Relaxed point defects in PbAl2Be3O7 (P63mc)

Each is one defect in a periodic cell, named by the atoms that it adds and removes. Nearby atoms may have rearranged, and its site needn't be the most stable one. Unless it was free, the lattice is the bulk crystal's, which may come from another functional.

One O vacancy (Al16Be24O55Pb8), relaxed in r2SCAN:
103
Lattice="-5.5066 0 8.9452 -5.5066 0 -8.9452 16.5198 -9.5377 0" pbc="T T T"
Al 11.007 -9.529 -8.362
Al 2.74 -4.767 -8.361
O 4.159 -5.599 -7.776
O -4.083 -0.804 -7.778
Pb 8.303 -7.849 -7.673
Pb -0.073 -3.257 -7.668
Be 4.188 -5.603 -6.127
Be -4.062 -0.829 -6.123
O 11.012 -9.521 -5.675
O 2.736 -4.776 -5.674
O 6.868 -7.141 -5.575
O -1.391 -2.38 -5.58
Al 8.255 -7.958 -4.477
Al -0.001 -3.167 -4.47
Al 11.014 -9.534 -3.898
Al 2.742 -4.768 -3.897
O 6.928 -8.721 -3.31
O 9.595 -8.709 -3.308
O 12.435 -8.713 -3.303
O 2.759 -6.409 -3.303
Pb 5.495 -6.354 -3.266
O 8.262 -6.413 -3.307
O 1.326 -3.954 -3.291
O 4.166 -3.952 -3.302
O -1.33 -3.944 -3.296
O -5.516 -1.637 -3.303
O -0.002 -1.641 -3.299
Pb -2.756 -1.586 -3.146
Be 6.967 -8.718 -1.659
Be 8.275 -6.448 -1.656
Be 9.573 -8.709 -1.649
Be 12.468 -8.702 -1.643
Be 2.765 -6.423 -1.64
Be -1.301 -3.929 -1.641
Be 1.324 -3.942 -1.615
Be 4.187 -3.947 -1.64
Be -5.51 -1.676 -1.644
Be 0.003 -1.674 -1.644
O 2.763 -4.777 -1.162
O -5.501 -0.001 -1.191
O 8.269 -9.534 -1.114
O 13.774 -9.527 -1.115
O 4.139 -7.156 -1.115
O 6.923 -7.178 -1.121
O 9.643 -7.159 -1.115
O -0.001 -4.761 -1.099
O 5.509 -4.776 -1.114
O -4.137 -2.392 -1.114
O -1.368 -2.389 -1.106
O 1.363 -2.392 -1.097
Al 5.577 -6.398 -0.098
Al 0.007 -6.352 0.011
Al -2.757 -1.589 0.02
Al 2.754 -1.601 -0.008
Al -5.49 -0.01 0.588
Al 2.889 -4.847 0.663
O 5.48 -7.865 1.15
O 11.007 -7.896 1.168
O 1.328 -5.558 1.179
O 6.796 -5.583 1.151
O -2.755 -3.13 1.171
O 2.724 -3.141 1.177
O -6.932 -0.816 1.166
O -4.075 -0.827 1.173
O -1.419 -0.82 1.171
Pb 8.294 -7.981 1.296
Pb 0.045 -3.193 1.261
Be 5.508 -7.85 2.818
Be 11.019 -7.871 2.819
Be 1.291 -5.598 2.827
Be 6.797 -5.614 2.817
Be -2.761 -3.091 2.818
Be 2.74 -3.083 2.83
Be -6.952 -0.842 2.822
Be -4.053 -0.839 2.816
Be -1.456 -0.833 2.818
Be 4.16 -5.581 2.929
O 4.134 -7.128 3.35
O 2.741 -4.762 3.312
O -5.508 0 3.274
O 6.873 -7.147 3.355
O 9.648 -7.148 3.368
O -0.014 -4.785 3.377
O 5.485 -4.787 3.358
O -4.12 -2.379 3.383
O -1.397 -2.374 3.375
O 1.376 -2.37 3.366
O -8.259 -0.005 3.358
O -2.752 -0.01 3.376
Al 8.255 -7.95 4.47
Al -0.013 -3.168 4.464
Al -5.507 -0.005 5.048
Al 2.745 -4.76 5.088
O 9.595 -8.713 5.637
O 1.315 -3.945 5.647
Pb -2.75 -1.597 5.736
Pb 5.517 -6.36 5.811
Be 9.572 -8.706 7.29
Be 1.301 -3.931 7.298
O 2.751 -4.774 7.75
O 11.018 -9.536 7.751
O 6.903 -7.155 7.842
O -1.362 -2.403 7.847
